Relaxed structures from a DFT study of a Si dangling bond (backed by two Si and one O) near the interface of HfO2/nitrided SiO2 on Si(001)

They can include metastable forms and reference structures, such as a clean host or a free molecule. Learned potentials proposed many of the starting structures, and made any amorphous part.

A periodic cell (H3Hf33N8O122Si124, charge -1), relaxed in r2SCAN:
290
Lattice="10.8885 0 0 0 10.8885 0 0.129 1.8907 38.3862" pbc="T T T"
O 2.265 8.22 0.05
Si 6.534 1.258 0.309
Si 1.643 2.258 0.287
Si 9.16 9.758 0.343
Si 7.055 7.433 0.357
Si 4.733 10.553 0.44
Si 3.847 4.448 0.509
Si 1.219 7.137 0.79
Si 2.818 0.57 1.513
Si 5.557 3.164 1.504
Si 10.883 3.354 1.574
Si 8.345 5.879 1.553
Si 5.507 8.675 1.662
Si 8.145 0.425 1.783
Si 10.775 8.724 1.767
Si 2.724 5.858 1.994
Si 9.601 1.895 2.942
Si 6.903 4.573 2.896
Si 1.421 10.098 2.929
Si 4.134 1.89 2.982
Si 4.151 7.345 3.08
Si 9.457 7.294 3.093
Si 1.311 4.472 3.19
Si 6.821 9.948 3.151
Si 0.069 0.539 4.333
Si 8.211 3.222 4.328
Si 5.547 5.93 4.342
Si 5.44 0.498 4.388
Si 2.785 3.18 4.447
Si 10.87 5.947 4.436
Si 2.736 8.716 4.364
Si 8.18 8.638 4.503
Si 6.841 1.865 5.705
Si 4.156 4.594 5.726
Si 1.391 7.324 5.73
Si 9.595 10.05 5.726
Si 1.404 1.834 5.789
Si 9.524 4.568 5.774
Si 6.832 7.27 5.818
Si 4.088 10.042 5.772
Si 8.205 0.509 7.07
Si 0.032 3.221 7.123
Si 5.493 3.218 7.09
Si 2.775 5.955 7.072
Si 0.03 8.672 7.099
Si 5.454 8.665 7.127
Si 2.743 0.484 7.165
Si 8.198 5.922 7.169
Si 4.122 1.88 8.483
Si 9.533 1.853 8.466
Si 1.416 4.604 8.457
Si 6.816 4.567 8.488
Si 4.107 7.291 8.48
Si 9.596 7.297 8.495
Si 1.366 10.002 8.488
Si 6.853 10.043 8.461
Si 5.493 0.525 9.839
Si 10.893 0.49 9.82
Si 8.194 3.236 9.828
Si 2.764 3.258 9.846
Si 5.456 5.918 9.849
Si 2.709 8.615 9.819
Si 8.2 8.652 9.821
Si 0.097 5.95 9.873
Si 1.352 1.892 11.147
Si 4.072 9.996 11.095
Si 6.817 1.95 11.22
Si 9.592 4.566 11.178
Si 6.857 7.258 11.176
Si 9.575 9.984 11.19
Si 4.087 4.62 11.279
Si 1.472 7.264 11.31
Si 5.372 8.573 12.429
Si 2.716 11.385 12.412
Si 8.211 11.423 12.443
Si 10.924 3.235 12.586
Si 8.274 5.924 12.552
Si 0.066 8.627 12.591
Si 5.457 3.32 12.659
Si 2.832 5.944 12.805
Si 6.711 10.069 13.554
Si 3.983 1.871 13.813
Si 9.542 1.8 13.887
Si 1.435 10.038 13.855
Si 6.882 4.701 14.042
Si 9.638 7.262 13.99
Si 1.361 4.561 14.098
Si 4.305 7.313 14.184
Si 7.83 8.49 14.739
Si 5.19 11.156 14.944
Si 8.37 3.334 15.206
Si 3.021 8.987 15.223
Si 0.211 11.509 15.201
Si 2.417 2.83 15.293
Si 6.489 6.702 15.358
Si 10.592 5.593 15.489
O 9.507 4.403 15.625
O 4.145 10.107 15.637
O 1.279 1.725 15.793
H 7.993 9.134 16.05
O 5.956 0.989 16.155
O 10.368 10.697 16.426
H 3.103 3.32 16.511
O 7.833 2.73 16.631
O 2.272 8.564 16.62
O 7.268 6.715 16.913
O 10.799 5.876 17.106
Si 6.998 1.492 17.241
O 7.993 11.157 17.587
Si 9.409 10.376 17.674
O 2.297 6.262 17.841
O 4.463 7.81 17.834
O 9.249 8.74 17.836
Si 2.83 7.781 17.932
Si 7.978 7.722 18.024
Si 0.874 5.686 18.398
O 6.068 2.002 18.462
O 6.819 8.75 18.489
O 1.405 4.159 18.796
O 4.215 3.946 18.878
O 10.101 11.02 19
Si 5.421 8.226 19.075
Si 5.644 3.294 19.309
O 8.294 6.73 19.325
N 2.396 8.334 19.451
N 6.894 4.336 19.598
Si 2.792 4.216 19.661
O 0.266 6.397 19.739
O 2.718 11.079 19.844
O 5.72 6.886 19.956
O 4.82 9.422 19.966
Si 7.021 5.926 20.082
Si 3.217 9.58 20.228
O 8.391 1.912 20.316
Si 9.584 11.758 20.329
O 2.786 5.518 20.59
O 2.842 2.886 20.686
O 0.079 1.694 20.91
O 5.482 2.688 20.929
O 9.783 4.23 21.109
Hf 1.803 7.284 21.199
O 9.394 10.601 21.43
Hf 7.738 3.535 21.459
Hf 9.744 6.339 21.498
O 10.772 8.267 21.595
Hf 1.933 11.537 21.584
Si 4.08 2.764 21.747
N 7.579 5.7 21.688
Si 10.602 3.035 21.884
N 2.683 9.443 21.863
O 8.331 8.219 21.973
Si 9.584 9.207 22.183
O 0.64 5.896 22.318
O 3.602 1.399 22.5
O 1.076 3.333 22.632
O 9.333 2.507 22.75
O 4.077 3.981 22.814
O 2.988 6.755 22.866
O 5.48 8.172 23.047
Hf 7.118 7.147 23.26
O 7.009 3.409 23.408
Hf 2.15 4.954 23.419
O 1.355 11.314 23.504
O 9.222 6.348 23.667
Hf 3.645 8.541 23.671
O 9.701 9.595 23.758
O 1.446 8.374 24.308
Hf 3.064 1.281 24.594
O 4.937 2.116 24.631
Hf 8.366 2.311 24.567
Hf 5.347 4.131 24.559
O 6.379 5.887 24.77
O 7.104 11.576 24.759
O 1.085 5.654 24.988
Hf 0.563 10.001 24.95
O 3.582 10.281 25.032
O 2.037 3.021 25.064
O 3.606 4.923 25.149
O 7.505 8.296 25.065
O 9.818 11.838 25.093
O 9.915 3.663 25.198
Hf 8.311 10.1 25.35
Hf 9.941 5.654 25.354
O 3.743 7.65 25.5
Hf 0.325 2.295 25.999
Hf 1.943 7.242 26.007
O 1.493 11.508 26.015
O 9.947 9.486 26.299
Hf 5.784 1.419 26.478
O 7.727 2.561 26.469
O 5.338 3.599 26.619
O 8.487 5.728 26.642
Hf 6.918 6.859 26.552
O 3.656 1.624 26.705
O 1.434 9.081 26.753
Hf 3.216 3.786 26.854
O 10.867 6.714 27.046
Hf 3.058 10.407 27.201
O 5.577 8.188 27.326
O 7.7 10.881 27.271
O 5.094 10.637 27.544
O 1.401 3.239 27.609
O 2.623 5.943 27.638
O 10.218 1.806 27.663
O 5.846 5.767 27.93
O 8.095 8.209 28.01
Hf 10.083 8.507 28.009
Hf 8.288 1.776 28.315
O 6.207 1.949 28.433
Hf 6.559 9.553 28.531
Hf 4.387 7.177 28.622
O 3.084 8.798 28.628
O 1.919 11.247 28.669
O 3.879 3.812 28.849
Hf 5.929 3.913 28.805
Hf 0.904 5.757 28.869
Hf 0.728 1.987 29.235
O 7.926 3.605 29.306
O 10.306 10.043 29.276
O 0.562 7.69 29.359
O 10.692 4.125 29.507
O 5.604 8.322 29.832
Hf 1.537 9.612 29.943
O 9.545 1.732 30.041
O 7.323 10.543 30.229
O 4.619 6.068 30.334
O 2.057 5.676 30.372
O 1.967 2.901 30.631
Hf 3.422 4.38 30.817
O 5.556 3.61 30.887
Hf 9.267 3.765 30.863
O 0.871 11.609 30.953
O 8.773 5.65 31.091
O 3.046 9.836 31.133
Hf 9.758 10.917 31.259
O 0.211 9.263 31.646
Hf 5.44 7.494 31.737
Si 6.682 10.699 31.823
N 5.553 11.998 32.066
Si 6.081 2.698 32.16
O 7.78 2.772 32.308
O 10.956 4.077 32.353
N 5.705 9.413 32.356
Hf 1.171 2.254 32.45
Si 8.445 6.431 32.482
O 9.113 7.926 32.501
O 6.871 6.524 32.627
O 0.514 6.645 32.572
Hf 3.991 10.499 32.649
N 8.15 10.977 32.631
Si 10.717 8.117 32.714
N 10.173 12.479 32.728
O 3.115 3.883 32.822
O 3.978 6.96 32.91
Si 8.6 12.446 33.328
Si 10.837 5.343 33.372
O 5.619 3.503 33.491
O 2.626 12.062 33.51
O 9.241 5.591 33.635
O 2.898 9.469 33.933
Si 4.178 3.905 34.083
O 0.307 8.619 34.161
Si 3.967 6.824 34.519
O 1.095 2.571 34.839
O 0.685 5.067 34.781
Si 1.807 8.647 34.779
O 8.236 1.85 34.89
O 4.252 5.281 34.884
Si 2.534 1.785 35.037
O 2.481 7.198 35.049
O 3.742 2.818 35.203
O 5.144 7.715 35.214
Si 0.434 3.808 35.777
O 9.736 3.66 35.919
O 1.578 9.364 36.186
Si 8.672 2.505 36.337
O 2.539 11.72 36.293
O 4.233 9.717 36.591
Si 5.131 8.364 36.703
Si 2.732 10.227 36.886
O 7.391 3.094 37.157
O 1.215 3.727 37.162
O 6.566 8.752 37.314
O 9.557 12.387 37.269
H 4.653 12.085 37.406
O 4.427 7.273 37.645
O 2.912 5.261 38.284
Si 10.073 6.821 38.34
O 0.423 8.005 38.312
O 8.238 10.486 38.276

A periodic cell (H3Hf33N8O122Si124, charge -1), relaxed in r2SCAN:
290
Lattice="10.8885 0 0 0 10.8885 0 0.129 1.8907 38.3862" pbc="T T T"
O 2.261 8.227 0.062
Si 1.711 2.196 0.249
Si 6.529 1.245 0.309
Si 7.001 7.488 0.313
Si 9.155 9.761 0.34
Si 4.731 10.549 0.444
Si 3.866 4.43 0.513
Si 1.228 7.14 0.819
Si 10.27 5.263 1.08
Si 2.836 0.55 1.524
Si 5.561 3.132 1.502
Si 0.108 3.168 1.656
Si 8.174 5.993 1.654
Si 5.488 8.683 1.659
Si 8.123 0.404 1.779
Si 10.758 8.726 1.763
Si 2.735 5.832 1.986
Si 6.856 4.535 2.941
Si 1.412 10.09 2.932
Si 9.57 1.837 2.987
Si 4.152 1.873 2.995
Si 4.152 7.326 3.08
Si 9.444 7.33 3.131
Si 1.341 4.454 3.212
Si 6.803 9.947 3.164
Si 0.081 0.524 4.359
Si 5.437 0.489 4.391
Si 8.217 3.219 4.354
Si 5.542 5.931 4.368
Si 10.853 5.929 4.389
Si 2.734 8.701 4.362
Si 2.838 3.161 4.463
Si 8.162 8.684 4.532
Si 6.838 1.852 5.715
Si 1.376 7.299 5.715
Si 1.424 1.834 5.794
Si 4.17 4.587 5.753
Si 9.539 4.574 5.781
Si 6.837 7.276 5.828
Si 4.086 10.033 5.772
Si 9.597 10.059 5.755
Si 8.211 0.513 7.087
Si 0.043 3.218 7.119
Si 5.504 3.215 7.104
Si 2.773 5.952 7.07
Si 0.035 8.66 7.095
Si 5.454 8.663 7.13
Si 2.748 0.476 7.166
Si 8.203 5.922 7.167
Si 4.127 1.873 8.486
Si 9.543 1.858 8.471
Si 1.421 4.6 8.457
Si 6.827 4.566 8.492
Si 4.107 7.287 8.479
Si 9.6 7.292 8.495
Si 1.37 9.994 8.485
Si 6.855 10.04 8.465
Si 5.498 0.522 9.844
Si 10.9 0.486 9.818
Si 8.207 3.24 9.833
Si 2.77 3.254 9.846
Si 5.46 5.915 9.846
Si 2.712 8.611 9.82
Si 8.205 8.649 9.821
Si 0.102 5.946 9.872
Si 1.359 1.888 11.147
Si 4.075 9.991 11.095
Si 6.825 1.95 11.219
Si 9.601 4.567 11.184
Si 6.861 7.254 11.174
Si 9.581 9.982 11.189
Si 4.093 4.617 11.278
Si 1.476 7.26 11.312
Si 5.378 8.568 12.427
Si 2.724 11.382 12.415
Si 8.217 11.421 12.442
Si 0.043 3.232 12.588
Si 8.279 5.924 12.554
Si 0.071 8.625 12.591
Si 5.464 3.318 12.659
Si 2.837 5.94 12.805
Si 6.715 10.066 13.55
Si 3.991 1.87 13.816
Si 9.548 1.799 13.887
Si 1.439 10.035 13.856
Si 6.888 4.7 14.043
Si 9.642 7.263 13.992
Si 1.368 4.558 14.098
Si 4.309 7.31 14.183
Si 7.832 8.491 14.74
Si 5.197 11.15 14.943
Si 8.377 3.334 15.206
Si 3.025 8.983 15.223
Si 0.217 11.509 15.2
Si 2.423 2.828 15.294
Si 6.494 6.701 15.356
Si 10.598 5.592 15.486
O 9.513 4.401 15.632
O 4.148 10.105 15.637
O 1.285 1.724 15.795
H 7.99 9.138 16.052
O 5.971 0.971 16.157
O 10.376 10.699 16.428
H 3.108 3.318 16.513
O 7.837 2.728 16.63
O 2.278 8.558 16.621
O 7.272 6.713 16.914
O 10.81 5.878 17.104
Si 7.006 1.488 17.24
O 8.005 11.16 17.599
Si 9.417 10.373 17.675
O 2.309 6.258 17.849
O 4.471 7.812 17.834
O 9.258 8.737 17.833
Si 2.839 7.779 17.932
Si 7.985 7.721 18.02
Si 0.881 5.686 18.396
O 6.069 2.003 18.456
O 6.829 8.75 18.49
O 1.407 4.158 18.801
O 4.216 3.949 18.88
O 10.112 11.006 19.007
Si 5.431 8.228 19.073
Si 5.648 3.295 19.303
O 8.302 6.729 19.323
N 2.408 8.332 19.453
N 6.897 4.338 19.592
Si 2.794 4.214 19.665
O 0.273 6.401 19.737
O 2.725 11.076 19.844
O 5.726 6.888 19.955
O 4.83 9.424 19.966
Si 7.027 5.928 20.078
Si 3.227 9.579 20.229
O 8.4 1.912 20.306
Si 9.591 11.755 20.327
O 2.787 5.51 20.604
O 2.849 2.88 20.687
O 0.087 1.694 20.904
O 5.49 2.687 20.924
O 9.791 4.233 21.097
Hf 1.809 7.288 21.2
Hf 7.742 3.535 21.446
O 9.398 10.608 21.44
Hf 9.752 6.341 21.485
O 10.778 8.271 21.591
Hf 1.941 11.54 21.581
Si 4.09 2.761 21.745
N 7.588 5.7 21.683
Si 10.609 3.038 21.872
N 2.694 9.443 21.865
O 8.337 8.221 21.968
Si 9.589 9.208 22.182
O 0.644 5.899 22.316
O 3.612 1.396 22.498
O 1.079 3.333 22.627
O 9.338 2.509 22.737
O 4.087 3.978 22.811
O 2.996 6.757 22.866
O 5.489 8.169 23.046
Hf 7.129 7.144 23.254
O 7.01 3.405 23.394
Hf 2.159 4.955 23.408
O 1.364 11.311 23.502
O 9.226 6.351 23.664
Hf 3.656 8.54 23.67
O 9.706 9.587 23.761
O 1.456 8.371 24.308
Hf 8.368 2.305 24.546
Hf 3.076 1.274 24.592
O 4.946 2.114 24.63
Hf 5.356 4.129 24.558
O 6.389 5.885 24.767
O 7.109 11.572 24.758
Hf 0.57 9.995 24.948
O 1.092 5.649 24.98
O 3.599 10.277 25.035
O 2.054 3.018 25.053
O 3.615 4.927 25.142
O 7.508 8.298 25.065
O 9.823 11.835 25.078
O 9.917 3.661 25.181
Hf 9.947 5.65 25.343
Hf 8.317 10.099 25.352
O 3.754 7.651 25.507
Hf 0.336 2.294 25.969
Hf 1.954 7.233 26.004
O 1.501 11.502 26.011
O 9.954 9.486 26.3
O 7.721 2.586 26.44
Hf 5.782 1.417 26.478
Hf 6.923 6.861 26.547
O 5.339 3.599 26.618
O 8.496 5.737 26.638
O 3.662 1.617 26.704
Hf 3.224 3.793 26.849
O 1.44 9.071 26.754
O 10.877 6.699 27.045
Hf 3.068 10.397 27.2
O 5.589 8.193 27.338
O 7.702 10.893 27.276
O 10.232 1.808 27.63
O 1.403 3.244 27.593
O 2.625 5.933 27.635
O 5.1 10.636 27.562
O 5.854 5.767 27.927
O 8.102 8.213 28.01
Hf 10.092 8.49 28
Hf 8.295 1.819 28.273
O 6.215 1.956 28.426
Hf 6.573 9.555 28.544
Hf 4.397 7.176 28.626
O 3.088 8.789 28.633
O 1.924 11.233 28.665
O 3.885 3.817 28.842
Hf 5.94 3.919 28.815
Hf 0.899 5.731 28.865
Hf 0.729 1.977 29.204
O 7.928 3.599 29.335
O 10.314 10.025 29.266
O 0.561 7.67 29.36
O 10.708 4.078 29.525
O 5.611 8.319 29.843
Hf 1.533 9.601 29.939
O 9.531 1.7 29.98
O 4.642 6.052 30.33
O 7.366 10.492 30.277
O 2.063 5.673 30.36
O 1.996 2.877 30.605
Hf 3.425 4.376 30.805
O 5.522 3.582 30.888
Hf 9.31 3.682 30.92
O 0.85 11.61 30.939
O 8.808 5.58 31.119
O 3.034 9.818 31.145
Hf 9.729 10.92 31.217
O 0.19 9.283 31.649
Hf 5.467 7.47 31.741
Si 6.7 10.67 31.859
N 5.551 11.961 32.071
Si 6.041 2.672 32.159
O 7.724 2.776 32.307
O 0.151 4.123 32.336
Hf 1.19 2.273 32.409
N 5.717 9.386 32.386
Si 8.471 6.39 32.484
O 9.115 7.898 32.49
N 10.112 1.743 32.584
O 6.894 6.485 32.627
O 0.55 6.682 32.594
Si 10.71 8.134 32.718
Hf 3.993 10.47 32.656
N 8.172 10.985 32.66
O 3.078 3.861 32.812
O 3.984 6.946 32.894
Si 8.59 12.49 33.301
Si 10.888 5.362 33.372
O 5.571 3.465 33.494
O 2.605 12.045 33.488
O 9.289 5.587 33.653
O 2.887 9.472 33.958
Si 4.134 3.884 34.081
O 0.287 8.647 34.169
Si 3.949 6.809 34.502
O 1.048 2.529 34.819
O 0.72 5.053 34.786
Si 1.79 8.639 34.787
O 8.291 1.898 34.876
O 4.222 5.264 34.871
Si 2.496 1.752 35.02
O 2.459 7.182 35.019
O 3.683 2.806 35.203
O 5.123 7.697 35.204
Si 0.449 3.786 35.764
O 9.752 3.707 35.974
O 1.573 9.311 36.219
Si 8.686 2.531 36.346
O 2.503 11.682 36.27
O 4.218 9.699 36.592
Si 5.12 8.349 36.69
Si 2.719 10.206 36.895
O 1.258 3.695 37.133
O 7.396 3.109 37.154
O 6.564 8.762 37.271
O 9.563 12.398 37.268
H 4.607 12.065 37.421
O 4.452 7.252 37.646
O 8.242 10.485 38.248
O 2.925 5.25 38.272
O 0.4 7.977 38.303

A periodic cell (H3Hf33N8O122Si124, net moment 1 μB), relaxed in r2SCAN:
290
Lattice="10.8885 0 0 0 10.8885 0 0.129 1.8907 38.3862" pbc="T T T"
O 0.247 6.103 0.009
O 2.26 8.237 0.049
Si 6.529 1.259 0.29
Si 1.684 2.229 0.252
Si 7.025 7.472 0.32
Si 9.16 9.771 0.323
Si 9.968 4.98 0.379
Si 4.722 10.56 0.416
Si 3.856 4.446 0.506
Si 1.234 7.168 0.811
Si 2.826 0.566 1.517
Si 5.551 3.152 1.502
Si 0.071 3.256 1.642
Si 8.239 5.964 1.643
Si 5.49 8.69 1.645
Si 8.129 0.418 1.769
Si 10.774 8.75 1.763
Si 2.736 5.863 1.987
Si 6.865 4.544 2.931
Si 1.421 10.109 2.937
Si 4.132 1.89 2.988
Si 9.565 1.869 2.97
Si 9.478 7.337 3.124
Si 4.152 7.354 3.078
Si 6.809 9.95 3.145
Si 1.334 4.501 3.216
Si 0.07 0.541 4.35
Si 5.435 0.498 4.393
Si 8.205 3.223 4.353
Si 5.536 5.942 4.359
Si 2.737 8.722 4.367
Si 2.79 3.179 4.46
Si 10.866 5.955 4.455
Si 8.165 8.655 4.517
Si 6.832 1.862 5.718
Si 4.151 4.601 5.739
Si 1.394 7.334 5.74
Si 9.59 10.057 5.739
Si 1.401 1.842 5.802
Si 9.52 4.574 5.79
Si 6.829 7.275 5.832
Si 4.085 10.047 5.78
Si 8.201 0.514 7.085
Si 0.03 3.228 7.136
Si 5.488 3.222 7.101
Si 2.772 5.963 7.084
Si 0.027 8.678 7.107
Si 5.451 8.672 7.138
Si 2.742 0.489 7.173
Si 8.195 5.93 7.181
Si 4.118 1.886 8.493
Si 9.531 1.86 8.477
Si 1.415 4.611 8.469
Si 6.812 4.573 8.496
Si 4.105 7.298 8.49
Si 9.594 7.304 8.505
Si 1.364 10.009 8.495
Si 6.85 10.048 8.473
Si 5.491 0.532 9.848
Si 10.892 0.497 9.828
Si 8.191 3.244 9.835
Si 2.706 8.622 9.825
Si 8.199 8.658 9.831
Si 2.762 3.265 9.856
Si 5.454 5.924 9.857
Si 0.096 5.958 9.882
Si 4.069 10.002 11.1
Si 1.349 1.899 11.154
Si 6.815 1.957 11.226
Si 9.591 4.574 11.184
Si 6.856 7.262 11.184
Si 9.576 9.991 11.196
Si 4.086 4.628 11.286
Si 1.471 7.271 11.318
Si 5.368 8.576 12.43
Si 2.715 11.392 12.416
Si 8.211 11.43 12.445
Si 10.922 3.242 12.594
Si 8.273 5.929 12.561
Si 0.067 8.636 12.598
Si 5.455 3.327 12.665
Si 2.832 5.953 12.812
Si 6.708 10.075 13.547
Si 3.98 1.879 13.816
Si 9.541 1.806 13.891
Si 1.438 10.046 13.861
Si 6.879 4.705 14.048
Si 9.638 7.271 13.995
Si 1.362 4.57 14.102
Si 4.306 7.322 14.191
Si 7.826 8.5 14.735
Si 5.195 11.166 14.941
Si 8.369 3.338 15.214
Si 3.025 8.999 15.233
Si 0.21 11.515 15.205
Si 2.416 2.838 15.3
Si 6.489 6.709 15.357
Si 10.594 5.603 15.493
O 9.508 4.413 15.603
O 4.153 10.12 15.638
O 1.276 1.735 15.791
H 7.985 9.151 16.042
O 5.981 1.012 16.127
O 10.366 10.7 16.42
H 3.106 3.329 16.514
O 7.851 2.738 16.642
O 2.271 8.577 16.621
O 7.269 6.717 16.899
O 10.793 5.877 17.106
Si 7.006 1.498 17.242
O 7.993 11.156 17.579
Si 9.408 10.374 17.672
O 2.29 6.27 17.825
O 4.461 7.814 17.823
O 9.248 8.738 17.817
Si 2.829 7.785 17.933
Si 7.977 7.722 18.02
O 6.06 2.002 18.45
Si 0.875 5.691 18.398
O 6.817 8.75 18.474
O 1.407 4.163 18.787
O 4.211 3.946 18.867
O 10.102 11.012 18.997
Si 5.421 8.227 19.067
Si 5.641 3.295 19.302
O 8.293 6.728 19.312
N 2.4 8.335 19.451
N 6.893 4.337 19.583
Si 2.792 4.217 19.657
O 0.266 6.403 19.735
O 2.72 11.078 19.842
O 5.72 6.885 19.943
O 4.824 9.424 19.959
Si 7.021 5.925 20.073
Si 3.222 9.581 20.228
O 8.393 1.91 20.298
Si 9.585 11.757 20.325
O 2.788 5.522 20.581
O 2.843 2.889 20.682
O 0.082 1.694 20.898
O 5.483 2.689 20.918
O 9.787 4.232 21.095
Hf 1.807 7.286 21.201
Hf 7.739 3.535 21.444
O 9.398 10.603 21.429
Hf 9.748 6.339 21.494
O 10.777 8.268 21.593
Hf 1.934 11.539 21.58
Si 4.083 2.765 21.742
N 7.581 5.699 21.677
Si 10.604 3.037 21.87
N 2.69 9.442 21.863
O 8.335 8.218 21.963
Si 9.587 9.206 22.179
O 0.645 5.893 22.313
O 3.605 1.399 22.493
O 1.075 3.329 22.626
O 9.331 2.506 22.73
O 4.081 3.981 22.808
O 2.992 6.752 22.866
O 5.483 8.169 23.039
Hf 7.122 7.146 23.25
O 7.006 3.406 23.389
Hf 2.153 4.949 23.414
O 1.359 11.311 23.5
O 9.225 6.348 23.658
Hf 3.652 8.538 23.669
O 9.702 9.589 23.756
O 1.452 8.37 24.306
Hf 8.364 2.306 24.542
Hf 3.073 1.274 24.587
O 4.942 2.116 24.627
Hf 5.352 4.131 24.553
O 6.386 5.886 24.762
O 7.104 11.574 24.757
Hf 0.566 9.995 24.945
O 2.051 3.02 25.048
O 1.087 5.648 24.984
O 3.595 10.277 25.032
O 3.611 4.928 25.143
O 7.505 8.297 25.058
O 9.819 11.837 25.073
O 9.912 3.662 25.175
Hf 9.942 5.65 25.342
Hf 8.314 10.1 25.345
O 3.75 7.652 25.507
Hf 0.332 2.294 25.961
Hf 1.949 7.234 26.002
O 1.498 11.503 26.008
O 9.95 9.489 26.295
O 7.718 2.589 26.437
Hf 5.779 1.418 26.474
Hf 6.92 6.861 26.541
O 5.335 3.599 26.617
O 8.492 5.735 26.635
O 3.658 1.618 26.701
Hf 3.22 3.79 26.843
O 1.435 9.071 26.755
O 10.872 6.7 27.045
Hf 3.066 10.398 27.195
O 5.587 8.196 27.332
O 7.701 10.896 27.273
O 10.229 1.807 27.624
O 1.4 3.241 27.589
O 2.623 5.939 27.637
O 5.098 10.638 27.557
O 5.849 5.769 27.922
O 8.1 8.214 28.001
Hf 10.09 8.492 27.993
Hf 8.292 1.82 28.265
O 6.214 1.957 28.424
Hf 6.573 9.556 28.534
Hf 4.393 7.178 28.617
O 3.088 8.794 28.633
O 1.924 11.233 28.664
O 3.88 3.819 28.84
Hf 5.933 3.92 28.806
Hf 0.898 5.739 28.862
Hf 0.726 1.974 29.193
O 7.923 3.607 29.33
O 10.313 10.028 29.263
O 0.561 7.677 29.358
O 10.703 4.087 29.517
O 5.613 8.318 29.837
Hf 1.529 9.597 29.931
O 9.528 1.706 29.977
O 4.636 6.055 30.326
O 7.372 10.487 30.273
O 2.055 5.674 30.365
O 1.989 2.878 30.597
Hf 3.419 4.378 30.797
O 5.518 3.585 30.889
Hf 9.301 3.696 30.898
O 0.846 11.609 30.935
O 8.813 5.595 31.123
O 3.017 9.794 31.163
Hf 9.724 10.92 31.207
O 0.177 9.281 31.646
Hf 5.473 7.466 31.725
Si 6.7 10.665 31.849
Si 6.038 2.666 32.15
N 5.547 11.954 32.057
O 7.721 2.773 32.302
O 0.15 4.12 32.336
Hf 1.183 2.267 32.391
N 5.716 9.381 32.381
Si 8.469 6.392 32.494
O 9.111 7.901 32.525
N 10.113 1.733 32.591
O 6.891 6.484 32.633
O 0.547 6.684 32.603
Hf 3.998 10.467 32.645
Si 10.709 8.139 32.722
N 8.166 10.98 32.657
O 3.077 3.861 32.813
O 3.993 6.95 32.891
Si 8.585 12.487 33.286
Si 10.884 5.358 33.367
O 5.568 3.439 33.5
O 2.595 12.046 33.484
O 9.286 5.578 33.658
O 2.922 9.487 34.002
Si 4.134 3.877 34.075
O 0.311 8.659 34.168
Si 3.964 6.799 34.492
O 1.036 2.521 34.846
O 0.715 5.053 34.789
Si 1.812 8.63 34.781
O 8.279 1.895 34.868
O 4.243 5.258 34.869
Si 2.489 1.75 35.01
O 2.473 7.168 35.012
O 3.669 2.811 35.21
O 5.133 7.691 35.214
Si 0.439 3.789 35.761
O 9.74 3.713 35.978
O 1.599 9.262 36.241
Si 8.679 2.531 36.322
O 2.504 11.668 36.259
O 4.25 9.713 36.621
Si 5.135 8.351 36.687
Si 2.733 10.197 36.876
O 7.389 3.103 37.148
O 1.222 3.717 37.155
O 6.582 8.738 37.292
O 9.555 12.4 37.258
H 4.616 12.099 37.386
O 4.451 7.272 37.658
O 2.915 5.267 38.275
O 8.252 10.484 38.259
